Relaxed structures: P42/mnm TiO2(100) on P63mc BeO(11-20)

3 cells of TiO2(100) on 2 of BeO(11-20), with [010] along [1-100]; the film is strained by +1.5% and −1.6% in the plane and −0.1% along its normal. The learned potential PET-MAD placed the film on the substrate, for up to three pairs of terminations. DFT then relaxed up to 6 Å on each side of the interface, with the rest of the substrate held and the rest of the film rigid, and the same atoms of each slab alone.

The interface (48 Be, 96 O and 24 Ti atoms), relaxed in r2SCAN+rVV10:
168
Lattice="0 4.657 0 -8.7324 0 0 0 0 48" pbc="T T F"
O -5.976 0.756 7.052
O -1.61 0.756 7.052
O -8.159 3.904 7.052
O -3.793 3.904 7.052
Be -4.474 0.61 7.233
Be -0.107 0.61 7.233
Be -6.658 4.052 7.233
Be -2.291 4.052 7.233
O -8.194 1.551 8.348
Be -6.546 1.57 8.316
O -3.828 1.551 8.348
Be -2.18 1.57 8.316
Be -8.73 3.09 8.316
O -6.012 3.108 8.347
Be -4.364 3.09 8.316
O -1.646 3.108 8.347
O -6.017 0.781 9.705
Be -4.371 0.772 9.721
O -1.651 0.781 9.705
Be -0.004 0.772 9.721
O -8.2 3.877 9.706
Be -6.554 3.886 9.721
O -3.833 3.877 9.706
Be -2.188 3.886 9.721
O -8.2 1.552 11.043
Be -6.55 1.552 11.043
O -3.833 1.552 11.043
Be -2.183 1.552 11.043
O -6.017 3.105 11.043
Be -4.366 3.105 11.043
O -1.65 3.105 11.043
Be 0 3.105 11.043
O -6.017 0.776 12.387
Be -4.366 0.776 12.387
O -1.65 0.776 12.387
Be 0 0.776 12.387
O -8.2 3.881 12.387
Be -6.55 3.881 12.387
O -3.833 3.881 12.387
Be -2.183 3.881 12.387
O -8.2 1.552 13.732
Be -6.55 1.552 13.732
O -3.833 1.552 13.732
Be -2.183 1.552 13.732
O -6.017 3.105 13.732
Be -4.366 3.105 13.732
O -1.65 3.105 13.732
Be 0 3.105 13.732
O -6.017 0.776 15.076
Be -4.366 0.776 15.076
O -1.65 0.776 15.076
Be 0 0.776 15.076
O -8.2 3.881 15.076
Be -6.55 3.881 15.076
O -3.833 3.881 15.076
Be -2.183 3.881 15.076
O -8.2 1.552 16.42
Be -6.55 1.552 16.42
O -3.833 1.552 16.42
Be -2.183 1.552 16.42
O -6.017 3.105 16.42
Be -4.366 3.105 16.42
O -1.65 3.105 16.42
Be 0 3.105 16.42
O -6.019 0.776 17.756
Be -4.365 0.771 17.755
O -1.644 0.772 17.772
Be 0 0.777 17.769
O -8.199 3.88 17.777
Be -6.547 3.882 17.77
O -3.829 3.877 17.753
Be -2.183 3.877 17.762
O -3.825 1.541 19.074
Be -2.19 1.545 19.113
O -8.201 1.553 19.128
Be -6.543 1.556 19.095
Be -8.723 3.106 19.121
O -6.021 3.109 19.112
Be -4.368 3.09 19.089
O -1.639 3.097 19.119
O -6.013 0.788 20.422
Be -4.353 0.755 20.449
O -3.822 3.864 20.411
Be -2.214 3.88 20.424
O -1.632 0.753 20.487
Be -0.002 0.771 20.467
O -8.193 3.891 20.504
Be -6.514 3.899 20.506
O -3.807 1.523 21.689
Be -6.474 1.646 21.703
Be -4.362 2.981 21.705
Be -2.275 1.507 21.799
O -8.182 1.607 21.816
O -5.955 3.126 21.805
O -1.67 3.063 21.792
Be -0.019 3.116 21.797
O -6.29 0.862 23.062
O -3.799 3.649 23.09
O -1.672 0.897 23.345
O -8.628 3.807 23.293
Ti -8.13 0.835 23.635
Ti -2.029 3.81 23.55
Ti -5.316 4.29 24.023
O -4.123 0.617 24.958
O -8.536 2.093 25.088
O -6.937 0.258 25.193
O -5.524 2.789 25.276
O -2.386 2.926 25.294
Ti -3.994 1.991 26.126
Ti -6.89 1.723 26.278
Ti -1.097 2.071 26.444
O -2.478 1.039 27.088
O -5.377 1.133 27.237
O -8.381 1.145 27.351
O -1.044 3.462 27.629
O -3.937 3.441 27.656
O -6.903 3.451 27.659
Ti -8.329 4.312 28.588
Ti -5.418 4.312 28.588
Ti -2.507 4.312 28.588
O -6.873 0.562 29.491
O -3.963 0.562 29.491
O -1.052 0.562 29.491
O -8.329 2.89 29.976
O -5.418 2.89 29.976
O -2.507 2.89 29.976
Ti -6.873 1.984 30.88
Ti -3.962 1.984 30.88
Ti -1.052 1.984 30.88
O -8.329 1.077 31.783
O -5.418 1.077 31.783
O -2.507 1.077 31.783
O -6.873 3.406 32.269
O -3.962 3.406 32.269
O -1.052 3.406 32.269
Ti -8.329 4.312 33.172
Ti -5.418 4.312 33.172
Ti -2.507 4.312 33.172
O -6.873 0.562 34.075
O -3.963 0.562 34.075
O -1.052 0.562 34.075
O -8.329 2.89 34.561
O -5.418 2.89 34.561
O -2.507 2.89 34.561
Ti -6.873 1.984 35.465
Ti -3.962 1.984 35.465
Ti -1.052 1.984 35.465
O -8.328 1.136 36.382
O -5.418 1.136 36.382
O -2.507 1.136 36.382
O -6.873 3.461 36.87
O -3.963 3.461 36.87
O -1.052 3.461 36.87
Ti -8.337 4.281 37.78
Ti -5.426 4.281 37.78
Ti -2.515 4.281 37.78
O -6.873 0.66 38.661
O -3.962 0.66 38.661
O -1.051 0.66 38.661
O -8.327 3.106 39.224
O -5.416 3.106 39.224
O -2.505 3.106 39.224
Ti -6.876 1.904 40.008
Ti -3.966 1.904 40.008
Ti -1.055 1.904 40.008
O -8.33 1.42 41.01
O -5.419 1.42 41.01
O -2.509 1.42 41.01

The strained slab of P42/mnm TiO2(100) alone (48 O and 24 Ti atoms), relaxed in r2SCAN+rVV10:
72
Lattice="0 4.657 0 -8.7324 0 0 0 0 32" pbc="T T F"
O -6.876 3.651 7.016
O -3.965 3.651 7.016
O -1.054 3.651 7.016
Ti -8.331 4.137 8.015
Ti -5.42 4.137 8.015
Ti -2.51 4.137 8.015
O -6.875 0.669 8.811
O -3.965 0.669 8.811
O -1.054 0.669 8.811
O -8.331 2.893 9.37
O -5.42 2.893 9.37
O -2.509 2.893 9.37
Ti -6.876 1.859 10.244
Ti -3.966 1.859 10.244
Ti -1.055 1.859 10.244
O -8.331 1.029 11.156
O -5.42 1.029 11.156
O -2.509 1.029 11.156
O -6.875 3.359 11.648
O -3.965 3.359 11.648
O -1.054 3.359 11.648
Ti -8.331 4.217 12.561
Ti -5.42 4.217 12.561
Ti -2.509 4.217 12.561
O -6.875 0.467 13.464
O -3.965 0.467 13.464
O -1.054 0.467 13.464
O -8.331 2.795 13.95
O -5.42 2.795 13.95
O -2.509 2.795 13.95
Ti -6.875 1.889 14.854
Ti -3.965 1.889 14.854
Ti -1.054 1.889 14.854
O -8.331 0.982 15.757
O -5.42 0.982 15.757
O -2.509 0.982 15.757
O -6.875 3.311 16.242
O -3.964 3.311 16.242
O -1.054 3.311 16.242
Ti -8.331 4.217 17.146
Ti -5.42 4.217 17.146
Ti -2.509 4.217 17.146
O -6.875 0.467 18.049
O -3.965 0.467 18.049
O -1.054 0.467 18.049
O -8.331 2.795 18.535
O -5.42 2.795 18.535
O -2.509 2.795 18.535
Ti -6.875 1.889 19.438
Ti -3.965 1.889 19.438
Ti -1.054 1.889 19.438
O -8.33 1.041 20.355
O -5.42 1.041 20.355
O -2.509 1.041 20.355
O -6.876 3.366 20.843
O -3.965 3.366 20.843
O -1.054 3.366 20.843
Ti -8.339 4.186 21.754
Ti -5.428 4.186 21.754
Ti -2.518 4.186 21.754
O -6.875 0.565 22.635
O -3.964 0.565 22.635
O -1.053 0.565 22.635
O -8.329 3.011 23.198
O -5.418 3.011 23.198
O -2.507 3.011 23.198
Ti -6.878 1.809 23.981
Ti -3.968 1.809 23.981
Ti -1.057 1.809 23.981
O -8.332 1.326 24.983
O -5.421 1.326 24.983
O -2.511 1.326 24.983
